Hexagonal Ca3AgGa3Sn2 from first principles

The starting structure is a guess, made by putting other elements into a known structure and scaling its cell.

r2SCAN: meta-GGA DFT (VASP), gave the structure
PBEsol: plane-wave DFT (GPAW), relaxed for itself
MACE-MPA-0: machine-learned potential, relaxed for itself

Computing times, on virtual CPUs of a shared Intel Xeon server
Method | k-points | One run
r2SCAN (VASP) | 5×5×7 | not given
r2SCAN (GPAW) | 5×5×7 | 8.4 min on 6 CPUs
PBEsol (GPAW) | 5×5×7 | 2.9 min on 2 CPUs
MS-B86bl (VASP) | 5×5×7 | not given
MACE-MPA-0 | n/a | under 1 s on 1 CPU
One run is the wall time to compute the 9-atom cell from scratch, at fixed geometry with those k-points, plus any analysis of its bands, orbitals and charges, which differs between methods.

The density of states is a broadened average over interpolated bands, and can be 20% or more from the value at the Fermi level itself.

The crystal is hexagonal (P-62m). Its primitive cell in JSON:
{"lattice_angstrom": [[7.3084, 0.0, 0.0], [-3.6542, 6.3293, 0.0], [0.0, 0.0, 4.5674]], "species": ["Ca", "Ca", "Ca", "Ga", "Ga", "Ga", "Ag", "Sn", "Sn"], "fractional": [[0.0, 0.5863, 0.0], [0.5863, 0.0, 0.0], [0.4137, 0.4137, 0.0], [0.0, 0.2293, 0.5], [0.2293, 0.0, 0.5], [0.7707, 0.7707, 0.5], [0.0, 0.0, 0.0], [0.6667, 0.3333, 0.5], [0.3333, 0.6667, 0.5]]}

Property | r2SCAN | PBEsol | MACE-MPA-0
Formation energy (eV/atom) | −0.505 | −0.510 | −0.458
Volume per atom (Å³) | 23.48 | 22.85 | 24.22
Bulk modulus (GPa) | n/a | 54 | 42
Density of states at E_F (states/eV per atom) | 0.23 | 0.25 | n/a
Shear modulus (GPa) | n/a | 34 | 20
Debye temperature from elasticity (K) | n/a | 292 | 228
Highest phonon at Γ (cm⁻¹) | n/a | 219 | 182

It has no band gap in r2SCAN.

At 0 K, PBEsol finds no imaginary vibration at the zone centre.